Relaxed structures: amorphous La80Hf20 oxynitride with 44% N

A learned potential made each cell by melting and quenching, and DFT then relaxed it at 0 K.

A cell of the glass, with its volume free (Hf9La36N26O33), relaxed in r2SCAN+rVV10:
104
Lattice="12.2173 0 0 0 12.2173 0 0 0 12.2173" pbc="T T T"
La 7.915 3.635 0.291
O 6.478 0.11 0.359
Hf 1.963 8.242 0.358
N 3.83 7.309 0.614
La 1.262 2.979 0.721
La 11.362 6.069 0.701
N 6.95 8.974 0.688
La 4.883 1.893 0.84
La 3.296 11.216 0.833
O 9.137 1.824 1.339
Hf 8.911 8.621 1.368
N 1.954 0.916 1.507
Hf 5.517 7.899 1.621
N 1.532 9.859 1.646
N 9.425 10.526 1.707
La 12.018 11.759 1.687
O 6.127 3.454 1.779
O 1.264 6.851 1.859
N 11.621 3.754 2.144
O 10.661 7.614 2.211
La 6.714 11.027 2.316
O 8.741 4.563 2.433
O 4.566 12.185 2.643
Hf 9.833 2.777 2.876
La 3.083 5.915 2.857
O 5.703 6.326 2.86
N 5.198 9.25 3.045
O 2.191 3.623 3.152
O 8.271 8.205 3.323
La 0.36 8.543 3.36
N 11.235 1.438 3.722
La 3.166 1.464 3.748
La 6.626 4.373 3.837
O 11.689 10.782 3.768
La 9.726 6.317 3.929
Hf 0.288 3.132 3.952
La 3.515 10.01 4.419
O 5.021 2.701 4.54
O 8.522 2.806 4.543
La 9.428 10.24 4.482
N 2.324 7.508 4.604
O 7.42 11.567 4.573
La 6.417 7.789 4.835
Hf 12.011 0.106 5.093
N 11.435 4.386 5.133
N 11.063 7.871 5.264
O 1.607 11.231 5.366
La 6.853 1.407 5.545
N 1.302 1.682 5.478
N 5.023 5.928 5.783
O 8.305 6.129 5.825
O 4.341 12.057 5.871
La 0.296 6.181 6.142
N 4.595 8.876 6.221
O 7.892 9.247 6.197
Hf 3.412 7.131 6.268
N 10.784 11.338 6.423
La 4.236 3.762 6.602
La 9.509 3.948 6.637
Hf 2.615 0.267 6.829
O 6.804 3.571 6.785
O 2.337 5.139 6.828
La 6.203 10.652 6.909
La 0.434 9.705 7.044
La 9.534 7.983 7.294
La 0.744 3.071 7.448
O 2.096 7.883 7.728
O 10.636 2.144 7.843
N 7.217 0.677 7.852
N 2.905 1.995 7.888
La 6.422 6.067 7.934
N 11.639 4.991 8.194
La 9.472 0.038 8.329
N 1.963 11.152 8.252
N 11.527 8.413 8.676
O 4.893 4.294 8.935
O 8.789 4.529 8.896
N 8.066 7.371 8.95
La 7.098 2.961 9.051
La 3.508 9.236 9.126
O 5.521 10.339 9.156
La 0.732 6.632 9.276
O 4.932 7.299 9.456
La 3.482 2.642 10.033
La 10.759 3.188 9.961
N 8.435 10.872 10.131
La 6.242 0.012 10.252
La 1.346 12.206 10.31
O 8.82 1.876 10.439
O 0.936 2.51 10.403
Hf 8.808 6.112 10.429
La 7.115 8.882 10.489
La 11.009 9.27 10.8
O 5.811 2.427 10.994
O 3.685 0.478 11.085
La 4.773 5.673 11.147
N 7.063 5.482 11.164
O 2.563 9.751 11.206
N 0.456 7.443 11.427
N 11.566 11.692 11.428
O 10.005 4.728 11.489
N 9.462 7.671 11.739
La 9.2 12.159 12.019
O 3.339 3.795 12.183

A cell of the glass, with its volume free (Hf9La36N26O33), relaxed in r2SCAN+rVV10:
104
Lattice="12.18 0 0 0 12.18 0 0 0 12.18" pbc="T T T"
La 11.232 3.872 0.262
La 0.222 10.105 0.293
La 6.941 9.214 0.448
La 7.88 5.762 0.646
La 9.268 0.5 0.666
O 4.235 4.48 0.712
O 1.306 3.71 0.931
O 5.927 12.005 0.859
La 1.939 6.319 1.091
N 5.754 6.973 1.224
La 5.601 2.336 1.294
La 0.698 1.104 1.369
N 10.12 5.578 1.399
La 3.784 11.405 1.382
O 3.172 1.563 1.51
N 12.005 7.73 1.524
N 2.953 8.896 1.534
O 10.668 2.104 2.004
N 7.703 1.503 2.345
O 6.858 4.388 2.258
N 10.479 11.137 2.29
O 1.55 11.375 2.332
Hf 5.096 5.481 2.556
O 7.185 9.644 2.751
O 3.092 5.865 2.998
La 8.845 3.315 3.102
Hf 11.093 6.308 3.143
La 2.264 3.422 3.179
O 4.626 3.467 3.27
La 1.198 9.178 3.29
La 9.47 9.403 3.468
La 6.818 11.892 3.505
N 4.258 11.287 3.682
N 0.937 1.524 3.792
La 4.947 8.698 3.768
N 0.282 5.099 3.903
La 10.854 0.625 3.968
Hf 2.299 0.027 4.231
O 5.618 6.368 4.337
O 9.598 5.578 4.432
O 11.367 8.018 4.371
O 2.732 8.318 4.863
N 9.61 2.267 5.25
N 1.269 10.806 5.276
La 5.113 2.948 5.416
La 1.914 6.057 5.421
O 3.355 1.281 5.471
O 8.558 8.148 5.454
N 9.078 11.053 5.489
O 6.523 0.985 5.58
O 6.064 9.696 5.661
La 7.459 6.186 5.818
La 10.796 4.173 5.932
N 3.2 4.257 6.155
La 4.839 11.77 6.432
Hf 2.176 9.297 6.618
Hf 7.921 9.735 6.574
La 10.772 7.549 6.654
La 8.459 0.965 6.9
La 11.609 11.126 6.888
La 2.121 2.401 7.347
N 0.199 5.695 7.336
O 6 3.806 7.44
O 9.237 5.767 7.418
O 2.947 7.571 7.614
N 0.353 9.123 7.585
N 3.435 10.4 7.707
La 4.349 5.602 7.792
N 6.361 7.065 7.851
O 9.259 8.93 7.999
O 0.839 0.396 8.086
O 6.847 10.762 8.092
N 4.039 1.3 8.327
O 10.634 3.276 8.313
La 5.128 8.985 8.512
O 10.096 12.068 8.47
O 7.162 1.593 9.025
Hf 5.355 2.599 9.046
Hf 11.954 4.64 9.029
La 8.25 6.852 9.274
N 1.111 3.245 9.541
La 1.106 7.778 9.531
La 2.486 11.651 9.493
La 8.606 3.376 9.624
O 4.175 4.167 9.634
La 11.568 1.293 9.824
La 9.728 10.197 9.997
La 6.243 11.962 10.508
N 7.362 5.095 10.606
N 11.435 5.799 10.709
N 1.937 9.769 10.825
O 11.415 8.733 10.879
N 5.171 9.712 10.916
O 5.171 1.95 11.045
N 2.93 6.955 11.091
La 5.039 5.777 11.247
O 1.513 0.859 11.322
N 9.848 2.37 11.266
La 2.751 2.921 11.304
O 8.104 11.026 11.376
O 11.064 11.647 11.378
N 8.749 7.835 11.698
Hf 3.452 8.807 11.726
Hf 10.715 7.196 12.079

A cell of the glass, with its volume free (Hf9La36N26O33), relaxed in r2SCAN+rVV10:
104
Lattice="12.2327 0 0 0 12.2327 0 0 0 12.2327" pbc="T T T"
La 5.039 6.509 0.018
La 3.122 10.453 0.019
N 9.446 0.22 0.099
O 9.652 4.109 0.189
La 2.825 3.446 0.409
Hf 11.843 9.51 0.394
La 12.204 1.117 0.671
O 0.567 7.763 0.787
Hf 8.069 8.402 0.999
O 4.974 11.356 1.039
La 8.467 2.347 1.346
O 4.79 4.374 1.373
O 9.599 7.241 1.511
La 11.362 5.111 1.682
N 7.77 10.301 1.809
Hf 9.503 11.372 1.791
O 1.495 4.886 2.036
O 6.73 7.396 2.012
O 3.962 7.137 2.148
N 1.919 1.114 2.167
N 11.154 10.264 2.168
O 11.489 2.737 2.413
O 2.785 9.741 2.372
La 4.497 1.044 2.495
La 5.12 9.251 2.572
La 1.815 7.292 2.849
O 6.726 1.554 2.959
O 9.345 0.598 3.115
La 1.159 11.047 3.216
O 8.629 3.666 3.279
La 8.229 5.993 3.322
La 4.406 5.146 3.445
La 1.577 2.996 3.566
La 10.667 8.257 3.737
O 5.102 11.427 3.848
N 10.94 5.937 3.878
N 3.988 2.74 4.257
O 0.617 8.875 4.251
La 7.331 11.871 4.334
La 10.39 2.35 4.447
O 6.391 5.373 4.605
La 6.883 3.107 4.751
O 2.539 5.919 4.849
O 5.139 8.497 4.757
N 8.625 7.616 5.02
O 0.322 2.535 5.456
O 1.722 11.338 5.506
Hf 6.871 8.359 5.776
La 4.06 10.607 5.799
O 6.649 1.148 6.006
N 10.317 0.542 6.279
O 8.707 3.76 6.282
La 10.114 6.081 6.312
N 7.203 10.307 6.261
La 4.298 2.167 6.566
La 3.961 6.705 6.612
La 0.914 9.018 6.639
La 0.479 0.529 6.908
La 9.795 10.37 6.862
La 1.14 4.355 7.03
N 11.051 8.008 6.971
N 3.203 8.874 7.084
O 4.91 4.389 7.154
N 6.188 7.385 7.425
O 4.335 12.155 7.51
La 9.663 2.295 7.829
La 7.123 5.22 7.844
O 12.021 10.697 7.892
O 11.316 4.096 7.951
La 6.916 12.069 8.03
N 2.062 2.463 8.12
O 2.415 5.769 8.367
N 5.656 2.013 8.899
N 8.825 10.529 8.942
N 8.689 6.808 8.983
La 7.195 8.673 9.237
La 3.58 9.513 9.232
La 4.005 4.106 9.412
La 10.726 8.062 9.364
Hf 4.223 0.549 9.525
O 8.718 3.713 9.497
O 1.138 8.923 9.527
O 8.386 1.033 9.586
N 2.282 11.812 9.647
N 11.647 0.551 9.832
Hf 0.461 10.88 9.939
Hf 1.502 1.647 9.95
N 5.396 11.203 10.072
Hf 7.024 2.706 10.21
N 6.28 4.7 10.29
Hf 9.843 11.833 10.337
La 11.106 4.007 10.396
O 11.48 6.203 10.684
N 3.347 1.994 10.806
La 1.668 6.922 10.831
N 10.844 9.984 10.903
La 8.389 5.77 11.04
O 3.192 5.271 11.313
N 3.632 8.248 11.272
N 0.636 2.869 11.448
N 7.272 7.907 11.484
La 6.752 11.693 11.946
O 6.788 1.822 12.005
N 0.881 10.968 12.184

A cell of the glass, with its volume free (Hf9La36N26O33), relaxed in r2SCAN+rVV10:
104
Lattice="12.2439 0 0 0 12.2439 0 0 0 12.2439" pbc="T T T"
O 9.478 0.427 0.153
La 4.606 9.103 0.159
O 1.167 5.65 0.537
La 8.462 7.657 0.541
N 2.973 3.424 0.636
La 6.978 3.963 0.571
O 10.763 8.346 0.716
O 3.311 0.426 0.954
O 0.015 11.313 0.991
O 5.895 1.756 1.123
O 6.063 11.053 1.144
O 10.914 2.951 1.446
La 3.732 5.722 1.383
N 2.728 8.878 1.691
O 8.654 5.527 1.885
Hf 5.011 0.218 2.195
La 10.846 0.616 2.196
La 12.056 5.12 2.286
N 5.69 8.223 2.3
La 2.221 2.264 2.46
N 5.705 4.739 2.477
La 1.818 11.004 2.54
La 10.966 8.996 3.081
La 7.07 10.195 3.112
La 9.085 3.542 3.174
Hf 3.946 8.727 3.275
La 6.99 6.525 3.49
O 8.686 8.391 3.466
N 4.243 10.742 3.463
O 6.489 0.256 3.611
N 0.527 0.922 3.587
O 4.025 1.434 3.598
O 1.476 4.141 3.636
O 11.995 7.022 3.648
O 9.877 11.103 3.58
La 5.808 3.041 4.015
O 10.896 4.27 4.25
O 0.779 9.889 4.289
N 9.794 1.7 4.636
N 7.737 4.441 5.02
N 3.046 7.719 4.993
La 12.137 2.361 5.174
Hf 9.85 12.086 5.337
La 2.503 5.29 5.378
Hf 0.967 8.165 5.447
N 6.37 7.983 5.52
La 4.812 12.137 5.463
La 10.56 6.153 5.598
N 4.513 3.992 5.688
O 10.861 8.554 5.693
La 8.48 8.935 6.017
N 8.094 11.355 6.148
N 0.506 6.295 6.324
Hf 4.562 8.515 6.361
La 1.489 11.295 6.47
La 8.934 3.092 6.723
N 11.415 0.223 6.758
O 2.955 1.088 6.802
La 6.132 5.566 6.804
N 4.159 10.445 6.965
Hf 3.996 2.864 7.243
N 1.149 9.125 7.206
N 5.783 1.373 7.439
O 2.049 3.717 7.386
O 10.528 4.577 7.451
Hf 7.331 0.038 7.805
O 9.026 7.525 7.83
N 4.599 7.383 8.017
O 7.663 4.5 8.13
La 11.297 8.677 8.341
La 0.391 5.304 8.428
O 4.894 4.146 8.482
N 8.76 1.251 8.583
Hf 10.428 12.23 8.6
La 1.138 1.722 8.744
O 1.834 11.643 8.778
La 2.676 8.689 9.031
La 4.224 12.011 9.021
N 9.813 10.352 9.089
O 6.62 11.106 9.263
La 6.638 2.827 9.499
La 9.175 5.644 9.522
La 7.744 9.045 9.521
O 1.725 6.648 9.802
O 11.171 6.846 9.906
O 0.118 3.518 10.109
La 5.297 6.077 10.106
N 11.618 0.503 10.153
N 2.862 1.777 10.282
O 0.428 9.534 10.471
O 3.51 10.317 10.65
O 5.609 1.012 10.663
N 7.546 6.877 10.749
O 8.566 3.59 10.926
La 2.225 4.33 10.966
La 1.523 11.586 11.134
La 10.548 2.394 11.288
N 5.287 3.883 11.338
La 10.528 10.54 11.557
N 4.02 6.931 11.741
La 0.503 7.567 11.693
N 8.249 9.764 11.698
La 7.313 12.01 11.686
Hf 4.247 2.073 11.881

A cell of the glass, with its volume free (Hf9La36N26O33), relaxed in r2SCAN+rVV10:
104
Lattice="12.2248 0 0 0 12.2248 0 0 0 12.2248" pbc="T T T"
N 6.296 10.63 0.139
N 9.684 11.592 0.062
O 11.088 2.169 0.238
O 3.215 7.165 0.373
O 12.055 8.069 0.503
Hf 10.832 9.867 0.493
N 2.563 3.871 0.701
O 12.202 5.327 0.8
Hf 4.367 3.082 0.957
La 8.939 1.444 1.057
La 7.254 5.256 1.156
Hf 5.316 12.168 1.224
La 7.764 9.145 1.368
La 0.288 3.073 1.796
La 2.026 5.997 1.883
La 4.329 8.867 1.879
La 1.603 11.268 2.117
La 10.839 6.97 2.21
O 7.019 0.473 2.309
O 3.957 11.218 2.326
O 8.266 3.439 2.426
O 2.022 9.051 2.404
N 10.287 9.317 2.41
O 4.577 1.718 2.498
O 5.351 4.338 2.471
O 8.345 6.753 2.698
N 1.062 1.213 3.133
N 6.46 9.209 3.444
La 6.495 2.51 3.609
O 0.416 6.68 3.582
O 11.373 3.487 3.739
O 2.512 4.355 3.686
N 3.926 7.719 4.06
La 2.994 2.114 4.188
La 7.698 11.187 4.245
Hf 7.864 7.564 4.528
La 11.594 1.271 4.708
La 4.614 5.575 4.662
La 1.883 8.504 4.738
La 9.279 4.198 4.783
La 10.938 9.72 4.784
O 0.851 10.815 4.78
O 9.963 11.775 4.847
O 8.761 9.208 5.084
La 0.842 4.94 5.22
Hf 5.235 9.069 5.217
O 6.696 4.383 5.438
N 8.43 2.161 5.664
N 8.922 6.363 5.825
N 5.021 1.924 5.853
N 6.242 7.469 5.864
N 6.602 10.577 6.144
O 1.625 2.315 6.216
O 3.092 5.25 6.407
O 0.699 6.958 6.398
N 3.541 9.883 6.352
O 11.15 4.25 6.481
Hf 6.688 2.708 6.745
La 1.682 11.902 6.668
O 11.755 0.477 7.015
O 10.641 8.915 7.1
La 9.297 0.55 7.289
La 5.268 12.043 7.339
La 7.004 5.931 7.45
La 10.718 6.47 7.511
La 8.173 9.196 7.523
La 3.552 3.343 7.768
La 12.064 2.753 8.07
O 7.071 1.123 8.166
La 2.07 6.667 8.322
N 6.064 3.878 8.355
Hf 3.373 9.605 8.409
N 1.684 10.725 8.72
O 9.405 10.922 8.771
O 4.039 1.378 8.929
La 11.646 9.806 8.914
O 10.175 1.867 9.029
N 8.736 6.542 9.002
N 4.64 10.798 9.35
N 2.747 4.798 9.525
N 11.341 4.58 9.613
N 0.267 7.774 9.595
N 3.764 8.006 9.697
N 7.105 9.156 9.7
O 1.068 1.748 10.031
La 9.212 3.894 10.01
La 5.971 2.25 10.208
La 2.981 0.034 10.522
Hf 7.99 7.576 10.665
La 8.041 11.294 10.653
Hf 5.315 9.394 10.817
La 11.428 0.524 10.945
La 1.187 3.902 10.954
La 4.415 5.999 10.999
La 11.092 6.612 11.094
O 8.037 1.767 11.265
La 1.738 8.826 11.507
N 9.473 8.626 11.623
O 8.849 5.512 11.735
O 5.636 4.056 11.892
O 3.581 10.164 11.943
N 4.59 1.278 12.04
N 6.288 7.529 11.986
N 0.391 10.916 12.054

A cell of the glass, with its volume free (Hf9La35N25O33), relaxed in r2SCAN+rVV10:
102
Lattice="12.0782 0 0 0 12.0782 0 0 0 12.0782" pbc="T T T"
La 0.916 7.608 0.029
O 2.025 9.817 0.127
N 5.176 10.38 0.132
O 4.04 4.21 0.263
N 5.399 1.561 0.552
La 3.347 11.803 0.847
O 0.774 0.728 1.029
O 8.912 0.132 1.091
N 6.047 7.691 1.211
O 8.667 3.001 1.346
La 1.87 4.489 1.3
O 3.122 6.926 1.314
O 8.73 5.791 1.531
O 11.626 3.619 1.555
Hf 4.817 3.075 1.859
O 0.295 6.422 1.93
La 0.161 10.624 1.914
La 10.571 1.583 2.049
O 5.836 4.887 1.979
Hf 5.628 9.624 2.094
Hf 4.82 6.677 2.495
La 6.757 0.524 2.582
O 10.321 9.245 2.578
La 8.496 7.744 2.685
N 3.023 3.149 2.829
N 4.581 11.372 2.764
La 7.727 4.088 3.231
N 7.3 10.099 3.175
La 10.974 5.073 3.38
N 1.69 10.008 3.403
La 1.634 7.591 3.511
N 5.896 2.564 3.637
N 11.447 0.013 3.722
N 4.67 8.564 3.665
La 1.575 1.576 4.03
O 3.353 6.034 4.035
O 8.778 1.217 4.094
La 9.497 10.812 4.116
O 5.93 6.102 4.318
Hf 3.512 10.532 4.284
N 8.888 5.701 4.606
N 11.535 3.065 4.787
La 4.343 3.988 4.905
N 0.172 6.332 4.893
O 8.318 8.252 5.064
Hf 6.717 9.58 5.217
Hf 10.186 1.677 5.512
Hf 4.212 7.433 5.483
N 2.532 12.014 5.498
O 5.267 10.973 5.575
Hf 7.314 6.375 5.787
La 0.645 10.71 5.83
O 2.565 2.865 5.888
N 2.837 8.865 5.899
La 0.908 4.554 6.182
La 10.433 7.153 6.173
N 7.941 10.905 6.231
La 6.809 0.904 6.489
O 10.948 0.15 6.647
N 5.909 8.042 6.552
O 6.33 4.795 6.765
O 3.247 6.087 6.8
N 8.855 2.179 7.026
N 11.332 9.054 7.422
La 4.093 10.361 7.466
O 8.47 6.588 7.557
La 1.484 7.719 7.666
La 2.481 1.308 7.811
N 11.913 5.937 7.911
La 9.541 10.605 7.877
O 1.883 10.884 8.028
O 5.019 0.492 8.172
La 4.758 5.212 8.459
La 8.224 4.247 8.574
O 3.089 3.705 8.803
La 6.958 8.012 8.863
La 10.329 1.425 8.963
N 0.529 2.113 9.062
O 5.273 9.615 9.389
La 0.867 4.37 9.536
La 10.438 7.33 9.58
O 8.804 9.124 9.595
O 2.1 8.03 9.916
N 8.316 0.006 10.031
N 6.315 3.802 9.996
La 1.077 10.368 10.083
O 5.444 6.769 10.153
N 9.543 3.137 10.339
La 5.884 11.612 10.292
O 8.587 6.084 10.429
N 2.616 0.503 10.584
La 4.134 2.669 10.724
O 11.429 11.967 10.699
O 11.84 5.921 11.014
Hf 0.908 1.37 11.074
O 11.343 8.974 11.157
La 4.216 8.428 11.384
La 7.822 1.969 11.497
O 1.624 3.211 11.458
La 9.497 10.689 11.477
La 6.651 5.572 11.801
La 10.105 4.674 12.065
